Relaxed surfaces of Hf5Al3C (P63/mcm)

Miller indices refer to the conventional cell with roughly a = 8.2 Å, c = 5.7 Å. A slab's termination, or an adsorbate's site, needn't be the most stable one. Unless it was free, the lattice is the bulk crystal's, which may come from another functional.

A (10-10) slab (12 Al, 4 C and 20 Hf atoms), relaxed in RPBE with the first 18 atoms held:
36
Lattice="5.7321 0 0 0 8.214 0 0 0 27.8526" pbc="T T F"
Al 1.433 2.44 6.194
Al 4.299 5.774 6.194
Hf 0 0 6.769
Hf 2.866 0 6.769
Hf 4.299 3.189 7.562
Hf 1.433 5.025 7.562
Al 4.299 0.794 9.122
Hf 1.433 2.263 9.117
C 0 4.107 9.104
C 2.866 4.107 9.104
Hf 4.299 5.951 9.117
Al 1.433 7.42 9.122
Hf 4.299 3.19 10.707
Hf 1.433 5.024 10.707
Hf 0 0 11.491
Hf 2.866 0 11.491
Al 1.433 2.45 11.989
Al 4.299 5.764 11.989
Al 4.299 1.653 13.366
Al 1.433 6.561 13.366
Hf 0 4.107 13.848
Hf 2.866 4.107 13.848
Hf 1.433 0.911 14.634
Hf 4.299 7.303 14.634
C 0 0 16.242
C 2.866 0 16.242
Hf 4.299 1.845 16.231
Al 1.433 3.311 16.219
Al 4.299 4.903 16.219
Hf 1.433 6.369 16.231
Hf 1.433 0.918 17.783
Hf 4.299 7.296 17.783
Hf 0 4.107 18.572
Hf 2.866 4.107 18.572
Al 4.299 1.668 19.152
Al 1.433 6.546 19.152

A (10-10) slab with H added as an adsorbate (24 Al, 8 C, 1 H and 40 Hf atoms), relaxed in RPBE with the first 36 atoms held:
73
Lattice="5.7321 8.214 0 -5.7321 8.214 0 0 0 27.8526" pbc="T T F"
Al 1.433 2.44 6.194
Al -1.433 5.774 6.194
Al 1.433 10.654 6.194
Al -1.433 13.988 6.194
Hf 0 0 6.769
Hf -2.866 8.214 6.769
Hf 0 8.214 6.769
Hf 2.866 8.214 6.769
Hf -1.433 3.189 7.562
Hf 1.433 5.025 7.562
Hf -1.433 11.403 7.562
Hf 1.433 13.239 7.562
Hf 1.433 2.263 9.117
C -2.866 4.107 9.104
C 0 4.107 9.104
C 2.866 4.107 9.104
Hf -1.433 5.951 9.117
Al -4.299 7.42 9.122
Al 1.433 7.42 9.122
Al -1.433 9.008 9.122
Al 4.299 9.008 9.122
Hf 1.433 10.477 9.117
C 0 12.321 9.104
Hf -1.433 14.165 9.117
Hf -1.433 3.19 10.707
Hf 1.433 5.024 10.707
Hf -1.433 11.404 10.707
Hf 1.433 13.238 10.707
Hf 0 0 11.491
Hf -2.866 8.214 11.491
Hf 0 8.214 11.491
Hf 2.866 8.214 11.491
Al 1.433 2.45 11.989
Al -1.433 5.764 11.989
Al 1.433 10.664 11.989
Al -1.433 13.978 11.989
Al -4.299 6.564 13.358
Al 1.433 6.558 13.368
Al -1.428 9.866 13.368
Al 4.294 9.866 13.368
Hf -2.864 4.116 13.844
Hf 0.001 4.1 13.845
Hf -2.867 12.314 13.845
Hf -0.002 12.33 13.844
Hf -1.431 7.296 14.632
Hf 4.297 7.296 14.632
Hf -4.299 9.129 14.628
Hf 1.433 9.11 14.637
Al 1.433 3.313 16.236
Al -1.416 4.893 16.228
Hf -4.299 6.37 16.214
Hf 1.433 6.379 16.239
C -2.869 8.207 16.228
Hf -1.429 10.054 16.242
Hf 4.295 10.054 16.242
Al 1.433 11.524 16.183
Al -1.45 13.107 16.228
C 0.003 16.421 16.228
C 0.004 8.222 16.251
C 2.862 8.222 16.251
Hf -1.432 7.303 17.779
Hf 4.298 7.303 17.779
Hf -4.299 9.118 17.786
Hf 1.433 9.199 17.813
Hf 0.006 12.237 18.547
Hf 2.86 12.237 18.547
Hf 0.023 4.142 18.609
Hf 2.843 4.142 18.609
Al -4.299 6.502 19.126
Al -1.582 9.863 19.135
Al 4.448 9.863 19.135
Al 1.433 6.588 19.162
H 1.433 10.856 19.242

A (10-10) slab with H added as an adsorbate (24 Al, 8 C, 1 H and 40 Hf atoms), relaxed in RPBE with the first 36 atoms held:
73
Lattice="5.7321 8.214 0 -5.7321 8.214 0 0 0 27.8526" pbc="T T F"
Al 1.433 2.44 6.194
Al -1.433 5.774 6.194
Al 1.433 10.654 6.194
Al -1.433 13.988 6.194
Hf 0 0 6.769
Hf -2.866 8.214 6.769
Hf 0 8.214 6.769
Hf 2.866 8.214 6.769
Hf -1.433 3.189 7.562
Hf 1.433 5.025 7.562
Hf -1.433 11.403 7.562
Hf 1.433 13.239 7.562
Hf 1.433 2.263 9.117
C -2.866 4.107 9.104
C 0 4.107 9.104
C 2.866 4.107 9.104
Hf -1.433 5.951 9.117
Al -4.299 7.42 9.122
Al 1.433 7.42 9.122
Al -1.433 9.008 9.122
Al 4.299 9.008 9.122
Hf 1.433 10.477 9.117
C 0 12.321 9.104
Hf -1.433 14.165 9.117
Hf -1.433 3.19 10.707
Hf 1.433 5.024 10.707
Hf -1.433 11.404 10.707
Hf 1.433 13.238 10.707
Hf 0 0 11.491
Hf -2.866 8.214 11.491
Hf 0 8.214 11.491
Hf 2.866 8.214 11.491
Al 1.433 2.45 11.989
Al -1.433 5.764 11.989
Al 1.433 10.664 11.989
Al -1.433 13.978 11.989
Al -4.289 6.56 13.368
Al 1.423 6.56 13.368
Al -1.433 9.873 13.359
Al 4.299 9.862 13.37
Hf 2.868 4.115 13.824
Hf -0.002 12.329 13.824
Hf 0.004 4.094 13.872
Hf 2.862 12.308 13.872
Hf -1.433 7.316 14.622
Hf 4.299 7.296 14.644
Hf -4.306 9.126 14.636
Hf 1.44 9.126 14.636
Al 1.5 3.311 16.212
Al -1.433 4.94 16.197
Hf -4.3 6.375 16.235
Hf 1.434 6.375 16.235
C -2.864 8.216 16.236
C -0.002 8.216 16.236
Hf -1.433 10.057 16.222
Hf 4.299 10.075 16.235
Al 1.366 11.525 16.212
Al -1.433 13.093 16.217
C 2.873 8.218 16.258
C 5.725 8.218 16.258
Hf 4.299 7.244 17.794
Hf -1.433 7.3 17.786
Hf -4.283 9.129 17.789
Hf 1.417 9.129 17.789
Hf 0.002 4.098 18.496
Hf 2.864 12.311 18.496
Hf 2.863 4.12 18.605
Hf 0.003 12.334 18.605
Al -4.266 6.535 19.15
Al 1.4 6.535 19.15
Al 4.299 9.793 19.07
Al -1.433 9.877 19.141
H -1.433 3.248 19.844

A (10-10) slab with OH added as an adsorbate (24 Al, 8 C, 1 H, 40 Hf and 1 O atoms), relaxed in RPBE with the first 36 atoms held:
74
Lattice="5.7321 8.214 0 -5.7321 8.214 0 0 0 27.8526" pbc="T T F"
Al 1.433 2.44 6.194
Al -1.433 5.774 6.194
Al 1.433 10.654 6.194
Al -1.433 13.988 6.194
Hf 0 0 6.769
Hf -2.866 8.214 6.769
Hf 0 8.214 6.769
Hf 2.866 8.214 6.769
Hf -1.433 3.189 7.562
Hf 1.433 5.025 7.562
Hf -1.433 11.403 7.562
Hf 1.433 13.239 7.562
Hf 1.433 2.263 9.117
C -2.866 4.107 9.104
C 0 4.107 9.104
C 2.866 4.107 9.104
Hf -1.433 5.951 9.117
Al -4.299 7.42 9.122
Al 1.433 7.42 9.122
Al -1.433 9.008 9.122
Al 4.299 9.008 9.122
Hf 1.433 10.477 9.117
C 0 12.321 9.104
Hf -1.433 14.165 9.117
Hf -1.433 3.19 10.707
Hf 1.433 5.024 10.707
Hf -1.433 11.404 10.707
Hf 1.433 13.238 10.707
Hf 0 0 11.491
Hf -2.866 8.214 11.491
Hf 0 8.214 11.491
Hf 2.866 8.214 11.491
Al 1.433 2.45 11.989
Al -1.433 5.764 11.989
Al 1.433 10.664 11.989
Al -1.433 13.978 11.989
Al -1.433 9.871 13.348
Al -4.307 6.565 13.373
Al 1.441 6.565 13.373
Al 4.299 9.87 13.371
Hf -2.863 4.113 13.843
Hf -0.003 4.113 13.843
Hf 2.863 4.105 13.852
Hf 0.003 12.319 13.852
Hf -1.433 7.299 14.622
Hf 4.299 7.316 14.639
Hf -4.308 9.135 14.633
Hf 1.442 9.135 14.633
Al 1.405 3.326 16.236
Al -1.433 4.902 16.243
C -2.867 8.229 16.215
C 0.001 8.229 16.215
Hf 4.299 10.046 16.242
Hf -1.433 10.066 16.188
Al 1.462 11.54 16.236
Al -1.433 13.111 16.199
Hf -4.307 6.37 16.255
Hf 1.441 6.37 16.255
C 2.869 8.208 16.254
C -0.003 16.422 16.254
Hf 4.299 7.243 17.804
Hf -1.433 7.336 17.762
Hf -4.298 9.134 17.781
Hf 1.432 9.134 17.781
Hf -0.034 4.054 18.635
Hf 2.846 4.23 18.555
Hf 2.9 12.268 18.635
Hf 0.02 12.444 18.555
Al -4.012 6.581 19.141
Al 1.146 6.581 19.141
Al -1.433 9.963 19.076
Al 4.299 9.818 19.176
O -1.433 13.814 19.575
H -1.433 14.136 20.491

A (10-10) slab with OH added as an adsorbate (24 Al, 8 C, 1 H, 40 Hf and 1 O atoms), relaxed in RPBE with the first 36 atoms held:
74
Lattice="5.7321 8.214 0 -5.7321 8.214 0 0 0 27.8526" pbc="T T F"
Al 1.433 2.44 6.194
Al -1.433 5.774 6.194
Al 1.433 10.654 6.194
Al -1.433 13.988 6.194
Hf 0 0 6.769
Hf -2.866 8.214 6.769
Hf 0 8.214 6.769
Hf 2.866 8.214 6.769
Hf -1.433 3.189 7.562
Hf 1.433 5.025 7.562
Hf -1.433 11.403 7.562
Hf 1.433 13.239 7.562
Hf 1.433 2.263 9.117
C -2.866 4.107 9.104
C 0 4.107 9.104
C 2.866 4.107 9.104
Hf -1.433 5.951 9.117
Al -4.299 7.42 9.122
Al 1.433 7.42 9.122
Al -1.433 9.008 9.122
Al 4.299 9.008 9.122
Hf 1.433 10.477 9.117
C 0 12.321 9.104
Hf -1.433 14.165 9.117
Hf -1.433 3.19 10.707
Hf 1.433 5.024 10.707
Hf -1.433 11.404 10.707
Hf 1.433 13.238 10.707
Hf 0 0 11.491
Hf -2.866 8.214 11.491
Hf 0 8.214 11.491
Hf 2.866 8.214 11.491
Al 1.433 2.45 11.989
Al -1.433 5.764 11.989
Al 1.433 10.664 11.989
Al -1.433 13.978 11.989
Al -4.299 6.557 13.361
Al 1.433 6.565 13.374
Al -1.443 9.867 13.368
Al 4.31 9.867 13.367
Hf 0.003 12.312 13.818
Hf 2.863 12.311 13.815
Hf -0.004 4.12 13.876
Hf 2.87 4.12 13.873
Hf -1.424 7.302 14.638
Hf 4.29 7.302 14.638
Hf -4.299 9.116 14.621
Hf 1.433 9.129 14.644
C 0.001 0.002 16.234
Al 1.435 3.277 16.203
Al -1.512 4.9 16.208
Hf -4.299 6.376 16.222
C -2.868 8.216 16.234
Hf -1.427 10.055 16.237
Hf 4.295 10.055 16.236
Al 1.435 11.552 16.203
Al -1.358 13.114 16.209
Hf 1.433 6.347 16.257
C 0.009 8.209 16.26
C 2.858 8.21 16.259
Hf -1.46 7.297 17.783
Hf 4.325 7.298 17.783
Hf -4.299 9.133 17.783
Hf 1.434 9.195 17.793
Hf -0.015 4.115 18.496
Hf -2.853 12.331 18.5
Hf 0.011 12.306 18.592
Hf 2.855 12.31 18.597
Al -4.303 6.557 19.142
Al 1.427 6.698 19.085
Al -1.452 9.9 19.144
Al 4.315 9.9 19.144
O 1.436 4.998 20.092
H 1.434 4.879 21.056

A (10-10) slab with OH added as an adsorbate (24 Al, 8 C, 1 H, 40 Hf and 1 O atoms), relaxed in RPBE with the first 36 atoms held:
74
Lattice="5.7321 8.214 0 -5.7321 8.214 0 0 0 27.8526" pbc="T T F"
Al 1.433 2.44 6.194
Al -1.433 5.774 6.194
Al 1.433 10.654 6.194
Al -1.433 13.988 6.194
Hf 0 0 6.769
Hf -2.866 8.214 6.769
Hf 0 8.214 6.769
Hf 2.866 8.214 6.769
Hf -1.433 3.189 7.562
Hf 1.433 5.025 7.562
Hf -1.433 11.403 7.562
Hf 1.433 13.239 7.562
Hf 1.433 2.263 9.117
C -2.866 4.107 9.104
C 0 4.107 9.104
C 2.866 4.107 9.104
Hf -1.433 5.951 9.117
Al -4.299 7.42 9.122
Al 1.433 7.42 9.122
Al -1.433 9.008 9.122
Al 4.299 9.008 9.122
Hf 1.433 10.477 9.117
C 0 12.321 9.104
Hf -1.433 14.165 9.117
Hf -1.433 3.19 10.707
Hf 1.433 5.024 10.707
Hf -1.433 11.404 10.707
Hf 1.433 13.238 10.707
Hf 0 0 11.491
Hf -2.866 8.214 11.491
Hf 0 8.214 11.491
Hf 2.866 8.214 11.491
Al 1.433 2.45 11.989
Al -1.433 5.764 11.989
Al 1.433 10.664 11.989
Al -1.433 13.978 11.989
Al -4.282 6.567 13.372
Al 1.456 6.555 13.352
Al -1.45 9.861 13.372
Al 4.276 9.873 13.352
Hf 0 4.107 13.798
Hf 0 12.321 13.786
Hf -2.857 4.12 13.929
Hf 2.857 4.094 13.929
Hf -1.427 7.282 14.642
Hf 4.314 7.305 14.618
Hf -4.305 9.146 14.642
Hf 1.418 9.122 14.618
C -0.004 0.014 16.236
Hf -4.286 6.379 16.233
Hf 1.476 6.368 16.204
C -2.866 8.214 16.243
C 0.004 8.2 16.236
C 2.866 8.214 16.207
Hf -1.446 10.049 16.233
Hf 4.256 10.06 16.204
Al 1.335 11.525 16.209
Al -1.335 13.117 16.209
Al 1.279 3.346 16.271
Al -1.279 4.868 16.271
Hf -1.433 7.296 17.782
Hf 4.312 7.28 17.77
Hf -4.299 9.132 17.782
Hf 1.42 9.148 17.77
Hf -2.829 12.298 18.464
Hf 2.829 12.344 18.464
Hf 0 12.321 18.656
Hf 0 4.107 19.003
Al -4.283 6.558 19.143
Al 1.65 6.597 19.071
Al 4.082 9.831 19.071
Al -1.449 9.87 19.143
O 0 4.107 20.932
H 0 4.107 21.893

A (10-10) slab (24 Al, 8 C and 40 Hf atoms), relaxed in RPBE with the first 36 atoms held:
72
Lattice="5.7321 8.214 0 -5.7321 8.214 0 0 0 27.8526" pbc="T T F"
Al 1.433 2.44 6.194
Al -1.433 5.774 6.194
Al 1.433 10.654 6.194
Al -1.433 13.988 6.194
Hf 0 0 6.769
Hf -2.866 8.214 6.769
Hf 0 8.214 6.769
Hf 2.866 8.214 6.769
Hf -1.433 3.189 7.562
Hf 1.433 5.025 7.562
Hf -1.433 11.403 7.562
Hf 1.433 13.239 7.562
Hf 1.433 2.263 9.117
C -2.866 4.107 9.104
C 0 4.107 9.104
C 2.866 4.107 9.104
Hf -1.433 5.951 9.117
Al -4.299 7.42 9.122
Al 1.433 7.42 9.122
Al -1.433 9.008 9.122
Al 4.299 9.008 9.122
Hf 1.433 10.477 9.117
C 0 12.321 9.104
Hf -1.433 14.165 9.117
Hf -1.433 3.19 10.707
Hf 1.433 5.024 10.707
Hf -1.433 11.404 10.707
Hf 1.433 13.238 10.707
Hf 0 0 11.491
Hf -2.866 8.214 11.491
Hf 0 8.214 11.491
Hf 2.866 8.214 11.491
Al 1.433 2.45 11.989
Al -1.433 5.764 11.989
Al 1.433 10.664 11.989
Al -1.433 13.978 11.989
Al -4.299 6.561 13.366
Al 1.433 6.561 13.366
Al -1.433 9.866 13.366
Al 4.299 9.867 13.366
Hf -2.866 4.107 13.849
Hf 0 4.107 13.849
Hf 2.866 4.106 13.847
Hf 0 12.32 13.847
Hf -1.433 7.302 14.633
Hf 4.299 7.304 14.632
Hf -4.298 9.125 14.633
Hf 1.432 9.125 14.633
C 0 0 16.242
Al 1.436 3.311 16.22
Al -1.433 4.903 16.22
Hf -4.299 6.371 16.232
Hf 1.433 6.371 16.232
C -2.866 8.213 16.242
C 0 8.213 16.242
C 2.866 8.214 16.242
Hf -1.433 10.057 16.232
Hf 4.299 10.057 16.232
Al 1.43 11.525 16.22
Al -1.433 13.116 16.219
Hf -1.433 7.295 17.783
Hf 4.299 7.296 17.783
Hf -4.299 9.133 17.783
Hf 1.433 9.133 17.783
Hf 0.003 4.107 18.573
Hf 2.868 4.108 18.575
Hf -0.002 12.322 18.575
Hf 2.864 12.321 18.573
Al -4.299 6.546 19.151
Al 1.433 6.546 19.151
Al -1.433 9.882 19.15
Al 4.299 9.884 19.151

A (11-20) slab (18 Al, 6 C and 30 Hf atoms), relaxed in r2SCAN with the first 18 atoms held:
54
Lattice="5.6735 0 0 0 14.0715 0 0 0 26.7622" pbc="T T F"
Hf 4.255 7.036 11.562
Al 4.255 4.196 11.742
Al 4.255 9.875 11.742
Hf 1.418 5.46 12.472
Hf 1.418 8.611 12.472
Al 4.255 0 12.598
Hf 0 2.345 13.381
Hf 2.837 2.345 13.381
C 0 7.036 13.381
C 2.837 7.036 13.381
Hf 0 11.726 13.381
Hf 2.837 11.726 13.381
Al 1.418 0 14.165
Hf 4.255 5.46 14.291
Hf 4.255 8.611 14.291
Al 1.418 4.196 15.02
Al 1.418 9.875 15.02
Hf 1.418 7.036 15.2
Al 4.255 2.806 7.589
Al 4.255 11.265 7.589
Hf 4.255 0 7.67
Hf 1.418 1.574 8.479
Al 4.255 7.036 8.523
Hf 1.418 12.498 8.479
C 0.005 0 9.301
C 2.832 0 9.301
Hf 2.893 4.622 9.296
Hf 5.617 4.622 9.296
Hf 2.893 9.45 9.296
Hf 5.617 9.45 9.296
Al 1.418 7.036 10.042
Hf 4.255 1.604 10.279
Hf 4.255 12.468 10.279
Al 1.418 2.843 10.969
Al 1.418 11.229 10.969
Hf 1.418 0 11.161
Hf 4.255 0 15.601
Al 4.255 2.843 15.793
Al 4.255 11.229 15.793
Hf 1.418 1.604 16.484
Hf 1.418 12.468 16.484
Al 4.255 7.036 16.721
C 2.842 0 17.461
C 5.668 0 17.461
Hf 0.056 4.622 17.466
Hf 2.78 4.622 17.466
Hf 0.056 9.45 17.466
Hf 2.78 9.45 17.466
Al 1.418 7.036 18.239
Hf 4.255 1.574 18.283
Hf 4.255 12.498 18.283
Hf 1.418 0 19.092
Al 1.418 2.806 19.174
Al 1.418 11.265 19.174

A (11-22) slab (30 Al, 10 C and 50 Hf atoms), relaxed in r2SCAN with the first 24 atoms held:
90
Lattice="9.9091 0 0 0 14.0715 0 0 0 25.7317" pbc="T T F"
Hf 1.476 5.46 11.182
Hf 1.476 8.611 11.182
Al 6.327 7.036 11.254
Al 0.088 0 12.152
Hf 4.939 1.575 12.224
Hf 4.939 12.496 12.224
Al 9.295 4.196 12.642
Al 9.295 9.875 12.642
Hf 9.148 7.036 12.744
C 6.497 0 12.866
Hf 1.542 2.345 12.866
Hf 6.497 4.69 12.866
C 1.542 7.036 12.866
Hf 6.497 9.381 12.866
Hf 1.542 11.726 12.866
Hf 3.846 7.036 12.987
Al 3.698 4.196 13.09
Al 3.698 9.875 13.09
Hf 8.055 1.575 13.508
Hf 8.055 12.496 13.508
Al 2.997 0 13.58
Hf 1.609 5.46 14.549
Al 6.667 7.036 14.477
Hf 1.609 8.611 14.549
Al 6.652 0 7.497
Hf 1.806 1.601 7.935
Hf 1.806 12.47 7.935
C 3.248 0 8.149
Hf 8.187 2.157 8.123
Hf 3.223 4.502 8.097
Hf 3.223 9.569 8.097
Hf 8.187 11.914 8.123
Al 6.146 4.095 8.173
Al 6.146 9.977 8.173
Al 0.492 4.147 8.418
Hf 6.013 7.036 8.36
C 8.101 7.036 8.438
Al 0.492 9.925 8.418
Hf 0.408 7.036 8.468
Hf 4.769 1.556 8.93
Hf 4.769 12.515 8.93
Al 9.694 0 9.028
Al 3.232 7.036 9.425
Hf 8.272 5.392 9.942
Hf 8.272 8.679 9.942
Al 2.689 2.872 10.331
Al 2.689 11.2 10.331
C 4.838 0 10.546
Hf 9.747 2.395 10.52
Hf 4.765 4.858 10.486
Hf 4.765 9.214 10.486
Hf 9.747 11.677 10.52
Hf 2.547 0 10.563
Hf 7.176 0 10.623
Al 6.916 2.868 10.63
C 9.818 7.036 10.569
Al 6.916 11.204 10.63
Hf 5.818 0 15.109
Al 6.078 2.868 15.102
Al 6.078 11.204 15.102
Hf 0.538 0 15.168
C 8.156 0 15.186
Hf 3.246 2.395 15.212
Hf 8.229 4.858 15.246
C 3.175 7.036 15.163
Hf 8.229 9.214 15.246
Hf 3.246 11.677 15.212
Al 0.395 2.872 15.4
Al 0.395 11.2 15.4
Hf 4.721 5.392 15.79
Hf 4.721 8.679 15.79
Al 9.761 7.036 16.306
Al 3.299 0 16.704
Hf 8.224 1.556 16.802
Hf 8.224 12.515 16.802
Al 2.592 4.147 17.314
Hf 2.676 7.036 17.263
C 4.893 7.036 17.294
Al 2.592 9.925 17.314
Hf 6.981 7.036 17.372
C 9.745 0 17.583
Hf 4.806 2.157 17.608
Al 6.848 4.095 17.559
Hf 9.77 4.502 17.634
Hf 9.77 9.569 17.634
Al 6.848 9.977 17.559
Hf 4.806 11.914 17.608
Hf 1.279 1.601 17.797
Hf 1.279 12.47 17.797
Al 6.342 0 18.235

A (10-11) slab (18 Al, 6 C and 30 Hf atoms), relaxed in r2SCAN with the first 20 atoms held:
54
Lattice="8.1242 0 0 4.0621 9.0383 0 0 0 27.6864" pbc="T T F"
Al 5.701 1.185 11.353
Hf 9.034 5.006 11.916
C 8.124 7.123 12.032
Hf 3.153 0.201 12.147
Al 6.485 4.022 12.71
Hf 8.124 1.691 12.768
Al 4.845 8.013 13.136
Hf 9.943 8.013 13.136
Hf 4.062 5.297 13.504
Al 2.423 2.966 13.562
Hf 7.215 6.787 14.125
C 8.124 8.903 14.24
Hf 4.972 1.982 14.355
Al 9.764 5.803 14.918
Hf 8.124 3.471 14.976
Hf 2.243 0.755 15.344
Al 7.341 0.755 15.344
Hf 4.062 7.078 15.712
Al 5.701 4.746 15.77
Hf 9.034 8.567 16.333
Hf 0.841 1.627 7.829
C 8.334 3.62 7.761
Hf 7.412 5.557 7.895
Hf 3.831 7.1 8.328
Al 6.403 0.629 8.498
Al 4.846 4.503 8.693
Hf 10.032 4.501 8.891
Al 6.431 8.289 8.892
Hf 3.841 1.655 9.016
Hf 7.176 3.239 9.793
C 8.16 5.363 9.866
Hf 9.063 7.481 10.006
Hf 4.166 8.968 10.472
Al 1.638 2.308 10.601
Hf 6.299 6.237 10.943
Al 3.318 6.251 10.944
Hf 4.093 3.5 11.237
Hf 3.124 3.743 16.427
C 4.078 1.66 16.462
Hf 8.062 5.207 17.267
Al 6.48 7.624 17.253
Al 8.906 2.465 17.453
Hf 5.877 2.559 17.595
Al 10.532 6.41 17.849
Hf 12.028 8.819 18.024
Hf 3.164 1.306 18.472
Hf 5.001 5.431 18.559
C 4.031 3.446 18.695
Al 5.705 0.432 19.441
Hf 2.135 4.114 19.431
Hf 8.323 7.087 19.422
Al 7.362 4.305 19.825
Al 5.783 8.067 19.938
Hf 8.393 1.678 20.022

A (11-21) slab (24 Al, 8 C and 40 Hf atoms), relaxed in r2SCAN with the first 26 atoms held:
72
Lattice="9.9091 0 0 -0.082 9.9088 0 0 0 27.2994" pbc="T T F"
Hf 6.43 6.484 11.887
Al 8.373 4.41 12.033
Al 4.341 8.409 12.033
Al 8.653 8.725 12.352
Hf 8.203 1.61 12.54
C 4.873 4.913 12.54
Hf 1.542 8.216 12.54
Al 1.092 1.101 12.729
Al 5.405 1.417 13.048
Al 1.372 5.416 13.048
Hf 3.315 3.342 13.194
Hf 6.43 4.247 14.106
Hf 4.193 6.465 14.106
Hf 9.827 3.248 14.192
C 6.497 6.551 14.192
Hf 3.166 9.854 14.192
Hf 8.8 6.636 14.278
Hf 6.563 8.855 14.278
Hf 9.679 9.759 15.19
Al 7.671 1.776 15.336
Al 1.712 7.685 15.336
Al 2.074 2.091 15.654
Hf 4.873 1.583 15.843
Hf 1.542 4.885 15.843
C 8.121 8.188 15.843
Al 4.341 4.377 16.032
C 0.038 0.038 7.502
Hf 6.617 3.009 7.664
Hf 2.955 6.642 7.664
Hf 2.275 0.104 7.812
Hf 7.764 0.116 7.811
Hf 0.085 2.276 7.812
Hf 0.051 7.765 7.811
Al 5.003 0.965 8.544
Al 0.924 5.01 8.544
Hf 3.158 3.184 8.719
Al 5.205 5.248 8.716
C 1.613 1.627 9.239
Hf 7.986 5.019 9.225
Hf 4.953 8.027 9.225
Al 7.815 7.88 9.556
Al 8.117 2.218 9.838
Al 2.15 8.135 9.838
Hf 0.099 0.1 10.057
Hf 6.516 0.053 10.795
Hf -0.001 6.516 10.795
Hf 3.202 0.947 10.867
Hf 0.921 3.209 10.867
C 3.236 3.263 10.888
Hf 5.572 3.362 10.962
Hf 3.316 5.6 10.962
Al 8.673 4.725 16.394
Al 4.653 8.711 16.394
Hf 6.564 6.618 16.466
Hf 9.65 7.494 17.364
Hf 7.413 9.711 17.364
Hf 9.795 2.265 17.538
Hf 2.184 9.813 17.538
C 9.733 9.813 17.457
Hf 6.479 3.366 17.561
Hf 3.312 6.507 17.561
Hf 2.963 2.988 18.314
Al 5.125 1.099 18.623
Al 1.056 5.134 18.623
C 1.536 1.549 18.948
Al 5.493 5.539 19.099
Hf 8.291 4.842 19.196
Al 7.474 7.536 19.236
Hf 4.773 8.33 19.196
Al 7.634 1.812 19.548
Al 1.749 7.649 19.548
Hf 0.118 0.119 19.572

A (21-30) slab (24 Al, 8 C and 40 Hf atoms), relaxed in r2SCAN with the first 32 atoms held:
72
Lattice="5.6735 0 0 0 21.4946 0 0 0 27.2706" pbc="T T F"
Hf 0 6.141 11.419
Hf 2.837 6.141 11.419
Hf 1.418 15.697 11.433
Al 1.418 8.592 11.745
Hf 1.418 21.311 11.71
Al 1.418 12.875 11.793
C 0 1.535 12.306
C 2.837 1.535 12.306
Al 4.255 11.69 12.819
Hf 4.255 3.254 12.901
Al 4.255 15.973 12.866
Hf 4.255 8.868 13.179
Hf 0 18.424 13.192
Hf 2.837 18.424 13.192
Al 1.418 4.633 13.379
Hf 4.255 0.16 13.497
Hf 1.418 10.587 13.774
Al 4.255 6.114 13.892
Hf 1.418 1.879 14.092
Hf 0 13.818 14.079
Hf 2.837 13.818 14.079
Hf 1.418 7.493 14.37
Al 1.418 16.269 14.405
Al 1.418 20.551 14.452
C 0 9.212 14.965
C 2.837 9.212 14.965
Al 4.255 2.155 15.525
Al 4.255 19.367 15.478
Hf 4.255 10.931 15.56
Hf 4.255 16.545 15.838
Hf 0 4.606 15.851
Hf 2.837 4.606 15.851
Al 4.255 17.87 7.491
Hf 4.255 15.076 8.019
Al 4.255 12.287 8.478
Hf 1.418 16.774 8.524
Hf 0.004 19.937 8.796
Hf 2.833 19.937 8.796
Al 1.418 0.916 9.04
Hf 1.418 13.666 9.109
C 0.007 15.362 9.619
C 2.83 15.362 9.619
Al 4.255 3.989 10.094
Al 4.255 8.311 10.194
Hf 4.255 17.122 10.294
Hf 2.894 10.809 10.495
Hf 5.617 10.809 10.495
Hf 4.255 1.167 10.552
Al 1.418 18.448 10.744
Hf 4.255 13.965 10.885
Hf 1.418 2.889 11.141
Al 4.255 19.939 11.247
Al 1.418 12.302 16.023
Hf 4.255 7.858 16.13
Hf 1.418 18.277 16.386
Al 4.255 13.794 16.527
Hf 1.418 9.58 16.719
Hf 0.057 21.433 16.775
Hf 2.78 21.433 16.775
Hf 1.418 15.12 16.976
Al 1.418 2.436 17.076
Al 1.418 6.758 17.176
C 2.843 16.88 17.651
C 5.667 16.88 17.651
Al 4.255 9.831 18.231
Hf 4.255 18.576 18.162
Hf 2.841 12.305 18.475
Hf 5.669 12.305 18.475
Hf 4.255 15.468 18.747
Al 1.418 19.955 18.793
Hf 1.418 17.166 19.251
Al 1.418 14.372 19.78
